Relaxed surfaces of Sb2NaLaO7 (Imma)

Miller indices refer to the conventional cell with roughly a = 7.4 Å, b = 7.4 Å, c = 10.5 Å. A slab's termination, or an adsorbate's site, needn't be the most stable one. Unless it was free, the lattice is the bulk crystal's, which may come from another functional.

A (011) slab (4 La, 4 Na, 28 O and 8 Sb atoms), relaxed in r2SCAN with the first 18 atoms held:
44
Lattice="7.3966 0 0 -3.676 6.4184 0 0 0 26.2395" pbc="T T F"
O -0.404 1.886 11.49
O 4.128 1.895 11.516
O 1.883 5.831 11.49
Sb 0 0 11.929
Sb 3.698 0 11.929
Sb -1.838 3.209 11.929
Na 1.86 3.209 11.929
O -0.408 4.524 12.341
O 1.837 0.587 12.367
O 4.124 4.532 12.367
O 6.984 0.239 13.872
O 4.088 0.266 13.872
O 5.521 2.739 13.872
O 1.885 3.195 14.233
La 1.83 1.083 14.955
Sb 5.528 1.083 14.955
Na -0.008 4.292 14.955
La 3.69 4.292 14.955
O 1.759 0.609 7.938
O 4.066 4.589 7.938
O -0.267 4.443 7.979
O 5.643 1.016 8.256
La 0.069 2.124 8.79
La 1.911 5.303 8.79
Sb -1.777 5.318 8.851
Na 3.761 2.107 8.97
O 1.848 3.216 9.615
O -1.818 3.65 10.024
O -3.275 6.186 10.049
O -0.351 6.182 10.024
O -1.881 5.378 15.7
O -0.402 1.905 16.006
O 1.868 5.821 16.006
O 4.128 1.894 16.163
O 1.784 1.453 17.555
O 3.346 4.148 17.555
Sb -0.009 2.067 17.906
Sb 1.922 5.399 17.906
O 0.581 3.951 18.047
Na -1.712 5.28 17.998
Sb 3.751 2.113 18.231
O 4.172 0.104 18.506
O 5.703 2.747 18.506
O 6.994 0.234 18.553

A (112) slab (6 La, 6 Na, 42 O and 12 Sb atoms), relaxed in r2SCAN with the first 22 atoms held:
66
Lattice="7.3966 0 0 0.0169 10.5037 0 0 0 25.3483" pbc="T T F"
O 1.902 6.565 11.518
O 1.854 9.771 11.54
Sb 0 0 11.561
Sb 3.698 0 11.561
O 5.559 0.733 11.581
O 1.875 3.359 11.571
O 5.511 3.939 11.604
Na 0.008 5.252 11.561
La 3.707 5.252 11.561
O 5.538 7.145 11.55
O 0.413 1.315 13.011
O 3.309 1.337 12.996
O 4.145 9.193 12.99
O 7.01 9.215 13.006
Sb 1.869 2.629 13.41
La 5.567 2.629 13.41
Na 1.877 7.881 13.41
Sb 5.575 7.881 13.41
O 0.429 3.92 13.824
O 3.325 3.942 13.808
O 4.141 6.546 13.814
O 7.006 6.568 13.83
O 5.814 4.816 7.344
O 1.656 5.944 7.728
La 7.283 0.138 7.808
O 5.607 1.318 7.802
Sb 3.692 5.156 7.775
O 1.713 1.976 7.904
O 5.682 8.641 7.927
Na 3.608 0.188 7.969
O 1.664 9.371 7.967
Sb 7.399 5.19 8.241
O 4.074 6.538 9.209
O 3.296 3.966 9.302
O 0.333 3.867 9.526
O 7.002 6.584 9.471
Sb 1.871 2.537 9.697
La 1.841 7.931 9.713
Sb 5.526 7.949 9.666
Na 5.535 2.474 9.799
O 0.385 1.266 10.133
O 3.345 1.304 10.139
O 4.027 9.155 10.137
O 7.033 9.197 10.143
Na 3.721 10.461 15.108
O 5.563 1.314 15.202
O 1.909 1.823 15.186
O 5.588 4.5 15.174
O 5.54 8.684 15.223
Sb 0.029 5.276 15.281
Sb 3.739 5.253 15.3
O 1.886 6.041 15.304
O 1.913 9.127 15.513
La 0.009 0.01 15.565
O 3.313 3.921 16.626
O 0.49 4.041 16.732
O 4.167 6.549 16.67
O 6.999 6.534 16.744
Sb 1.823 2.635 16.994
Sb 5.607 7.913 17.022
Na 5.327 2.479 17.241
La 1.993 7.887 17.208
O 0.347 1.481 17.399
O 7.126 8.989 17.498
O 4.184 8.731 17.935
O 3.107 1.753 18.023

A (010) slab (6 La, 6 Na, 42 O and 12 Sb atoms), relaxed in r2SCAN with the first 22 atoms held:
66
Lattice="7.4188 0 0 0 10.4168 0 0 0 25.3297" pbc="T T F"
O 0 0.741 11.538
O 3.709 1.362 11.538
La 1.855 2.604 11.538
La 5.564 2.604 11.538
O 0 3.846 11.538
O 3.709 4.467 11.538
O 0 7.102 11.538
Sb 1.855 7.813 11.538
Sb 5.564 7.813 11.538
O 3.709 8.523 11.538
O 2.28 6.518 13.002
O 5.139 6.518 13.002
O 1.429 9.108 13.002
O 5.99 9.108 13.002
Sb 0 0 13.397
Na 3.709 0 13.397
Na 0 5.208 13.397
Sb 3.709 5.208 13.397
O 1.429 1.309 13.792
O 5.99 1.309 13.792
O 2.28 3.899 13.792
O 5.139 3.899 13.792
O 3.709 2.219 7.27
O 0 2.989 7.27
O 0 6.592 7.734
O 3.709 9.033 7.734
Sb 1.855 2.604 7.872
Sb 5.564 2.604 7.872
O 3.709 6.031 7.871
La 1.855 7.813 7.856
La 5.564 7.813 7.856
O 0 9.594 7.871
O 1.444 1.308 9.273
O 5.975 1.308 9.273
O 2.266 3.901 9.273
O 5.153 3.901 9.273
Sb 3.709 5.284 9.635
Sb 0 10.342 9.635
Na 0 5.398 9.831
Na 3.709 10.227 9.831
O 2.228 6.524 10.068
O 5.191 6.524 10.068
O 1.481 9.101 10.068
O 5.937 9.101 10.068
O 3.709 1.864 15.227
O 0 3.345 15.227
O 3.709 5.989 15.184
O 0 9.637 15.184
Sb 1.855 2.604 15.294
Sb 5.564 2.604 15.294
O 0 6.604 15.313
O 3.709 9.021 15.313
La 1.855 7.813 15.607
La 5.564 7.813 15.607
O 1.429 1.323 16.713
O 5.989 1.323 16.713
O 2.28 3.885 16.713
O 5.139 3.885 16.713
Sb 0 0.01 16.994
Sb 3.709 5.199 16.994
Na 3.709 0.162 17.093
Na 0 5.046 17.093
O 2.304 6.364 17.525
O 5.115 6.364 17.525
O 1.405 9.261 17.525
O 6.014 9.261 17.525

A (031) slab (10 La, 10 Na, 70 O and 20 Sb atoms), relaxed in r2SCAN with the first 43 atoms held:
110
Lattice="7.4188 0 0 -3.7094 16.0614 0 0 0 28.2088" pbc="T T F"
O -1.429 11.533 12.206
O 1.429 11.533 12.206
O 0 1.431 12.293
O 3.709 0.826 12.436
O 2.28 6.284 12.642
O 5.139 6.284 12.642
Na 0 7.649 12.724
Sb 3.709 7.649 12.724
La -1.855 15.679 12.724
La 1.855 15.679 12.724
O 2.28 9.014 12.805
O 5.139 9.014 12.805
O 3.709 14.471 13.011
O 1.429 3.764 13.242
O 5.99 3.764 13.242
O 0 13.867 13.155
O 3.709 11.303 13.765
Sb 0 2.582 13.929
Na 3.709 2.582 13.929
Sb -1.855 10.612 13.929
Sb 1.855 10.612 13.929
O 0 9.921 14.094
O 1.429 1.4 14.617
O 5.99 1.4 14.617
O 3.709 7.358 14.704
O 0 6.754 14.848
La 1.855 5.546 15.135
La 5.564 5.546 15.135
O -1.429 12.211 15.054
O 1.429 12.211 15.054
Sb 0 13.576 15.135
Na 3.709 13.576 15.135
O -1.429 14.941 15.216
O 1.429 14.941 15.216
O 3.709 4.337 15.423
O 0 3.733 15.566
O 2.28 9.691 15.653
O 5.139 9.691 15.653
O 3.709 1.17 16.176
Sb 1.855 0.479 16.341
Sb 5.564 0.479 16.341
Na 0 8.509 16.341
Sb 3.709 8.509 16.341
O -1.479 10.846 7.703
O 1.479 10.846 7.703
Na 3.709 11.922 7.791
O -1.388 13.483 7.841
O 1.388 13.483 7.841
Sb 0 11.972 7.933
O 2.271 7.808 8.458
O 5.148 7.808 8.458
O 3.709 14.411 8.802
O 0 15.702 9.009
Na 0 6.727 9.174
Sb 3.709 6.829 9.207
Sb -1.784 14.807 9.161
Sb 1.784 14.807 9.161
O 2.301 5.553 9.805
O 5.118 5.553 9.805
La -1.869 9.69 9.949
La 1.869 9.69 9.949
O 0 11.685 9.897
O 1.4 0.447 10.039
O 6.019 0.447 10.039
O 3.709 11.008 9.952
Sb 0 1.825 10.402
Na 3.709 1.888 10.386
O 1.484 3.031 10.379
O 5.935 3.031 10.379
O 0 8.632 10.532
O 3.709 7.993 10.801
O -1.441 13.927 10.849
O 1.441 13.927 10.849
O 0 5.329 11.318
Sb 1.877 4.689 11.488
Sb 5.542 4.689 11.488
Sb 0 12.661 11.579
O 3.709 3.937 11.733
Na 3.709 12.503 11.73
O 3.709 15.873 16.463
O 2.255 7.262 17.009
O 5.164 7.262 17.009
O 0 13.273 17.051
O 3.709 12.609 17.241
O 1.488 2.091 17.426
O 5.931 2.091 17.426
Na 3.709 3.212 17.45
Sb 0 3.364 17.638
O 1.437 4.793 17.635
O 5.982 4.793 17.635
La -1.858 11.455 17.681
La 1.858 11.455 17.681
O 0 10.244 17.813
O 3.709 9.589 17.935
O -1.447 15.646 18.03
O 1.447 15.646 18.03
Sb 1.856 6.372 18.703
Sb 5.563 6.372 18.703
Na 3.709 14.34 18.843
Sb 0 14.356 18.843
O 0 6.927 19.141
O -1.461 13.182 19.281
O 1.461 13.182 19.281
O 3.709 6.121 19.362
O 0 3.018 19.505
O 3.709 2.503 19.722
La 1.886 1.219 19.895
La 5.533 1.219 19.895
O 0 0.151 20.322
O 0 15.686 20.272

A (121) slab (8 La, 8 Na, 56 O and 16 Sb atoms), relaxed in r2SCAN with the first 34 atoms held:
88
Lattice="7.3966 0 0 -3.6146 12.2672 0 0 0 27.6329" pbc="T T F"
O 5.521 1.424 11.533
Sb 0.022 5.583 11.658
Sb 3.721 5.583 11.658
La -1.785 11.717 11.658
Sb 1.913 11.717 11.658
O 1.92 9.742 11.782
O 1.885 1.642 12.072
O 0.452 7.434 12.234
O 3.317 7.44 12.207
O 5.558 5.877 12.329
O 0.457 11.917 13.016
O 3.353 11.894 13.003
Na -0.008 2.241 13.241
La 3.69 2.241 13.241
Na -1.816 8.374 13.241
Sb 1.883 8.374 13.241
O 3.308 4.832 13.466
O 0.412 4.855 13.48
O 3.313 9.314 14.249
O -1.793 10.872 14.153
O 0.448 9.309 14.276
O 5.495 2.84 14.41
O 1.845 7.007 14.7
Sb 1.852 5.032 14.824
La 5.55 5.032 14.824
Sb 0.045 11.166 14.824
Sb 3.743 11.166 14.824
O 1.858 3.058 14.949
O -1.791 7.225 15.239
O 0.391 0.75 15.4
O 3.255 0.756 15.373
O 1.882 11.46 15.496
O 0.396 5.232 16.183
O 3.292 5.209 16.169
O -0.583 12.133 6.913
O 3.788 5.692 7.427
O -3.055 10.73 7.876
O 2.012 12.236 7.932
O -1.638 7.747 8.076
La 1.805 6.171 8.443
Sb 3.789 0.273 8.538
Sb 5.335 5.98 8.509
Sb 0.031 0.085 8.625
O 5.865 4.142 8.574
O 1.995 8.154 8.901
O -0.236 1.936 9.148
O 4.094 2.084 9.132
O 1.888 0.465 9.324
La 4.049 9.011 9.46
O -0.396 6.228 9.848
O 4.06 6.385 9.926
Sb 5.659 2.846 10.06
Na 1.816 2.76 10.154
Na 0.184 8.785 10.188
O 0.477 11.56 10.267
O 3.403 11.516 10.37
O 1.883 5.226 10.931
O 4.189 3.75 11.123
O -1.836 9.564 11.063
O -0.371 3.691 11.187
Sb 1.816 1.693 16.367
Na 5.565 1.726 16.407
La 0.014 7.876 16.412
Na 3.692 7.899 16.372
O -0.385 10.423 16.601
O 4.153 10.48 16.645
O 3.297 2.599 17.266
O 5.549 4.292 17.255
O 0.372 2.602 17.356
O 1.778 8.473 17.672
O 1.796 0.453 17.905
Sb 3.673 4.401 18.015
Sb -0.026 4.434 18.05
O -1.833 8.653 18.113
Sb -1.827 10.693 18.111
La 1.881 10.696 18.089
O 5.677 0.704 18.539
O 1.819 4.818 18.538
O 4.041 6.336 18.571
O -0.386 6.362 18.583
Na 3.694 1.344 19.18
Na 1.894 6.91 19.24
O -0.282 10.865 19.225
O 4.068 10.978 19.31
La 0.028 1.302 19.482
Sb -1.912 7.238 19.48
O -0.389 3.579 19.71
O 4.041 3.609 19.697

A (100) slab (6 La, 6 Na, 42 O and 12 Sb atoms), relaxed in r2SCAN with the first 22 atoms held:
66
Lattice="7.4356 0 0 0 10.4168 0 0 0 25.3389" pbc="T T F"
Na 0 0 11.529
Na 3.718 0 11.529
O 1.859 1.362 11.529
O 5.577 1.894 11.529
O 1.859 4.467 11.529
Sb 0 5.208 11.529
Sb 3.718 5.208 11.529
O 5.577 5.949 11.529
O 1.859 8.523 11.529
O 5.577 9.055 11.529
O 4.113 3.899 12.959
O 7.04 3.899 12.959
O 0.395 6.518 12.959
O 3.323 6.518 12.959
La 1.859 2.604 13.384
Sb 5.577 2.604 13.384
Sb 1.859 7.813 13.384
La 5.577 7.813 13.384
O 4.113 1.309 13.81
O 7.04 1.309 13.81
O 0.395 9.108 13.81
O 3.323 9.108 13.81
O 1.859 0.604 7.53
O 5.577 9.812 7.53
Sb 0 0 7.95
Sb 3.718 0 7.95
O 5.577 3.28 7.9
Na 0 5.208 7.864
Na 3.718 5.208 7.864
O 1.859 7.137 7.9
O 1.859 3.963 8.051
O 5.577 6.454 8.051
O 4.089 1.303 9.322
O 7.065 1.303 9.322
O 0.371 9.113 9.322
O 3.347 9.113 9.322
La 1.859 2.636 9.594
La 5.577 7.781 9.594
Sb 5.577 2.674 9.673
Sb 1.859 7.743 9.673
O 4.064 3.882 10.157
O 7.09 3.882 10.157
O 0.346 6.535 10.157
O 3.372 6.535 10.157
O 5.577 3.438 15.158
O 1.859 6.979 15.158
Sb 0 0 15.279
Sb 3.718 0 15.279
O 1.859 0.797 15.254
Na 0 5.208 15.341
Na 3.718 5.208 15.341
O 5.577 9.62 15.254
O 1.859 3.79 15.389
O 5.577 6.627 15.389
O 4.154 1.297 16.67
O 6.999 1.297 16.67
O 0.436 9.12 16.67
O 3.281 9.12 16.67
Sb 5.577 2.719 16.96
Sb 1.859 7.698 16.96
La 1.859 2.792 17.232
La 5.577 7.625 17.232
O 4.094 3.639 17.699
O 7.059 3.639 17.699
O 0.376 6.778 17.699
O 3.342 6.778 17.699
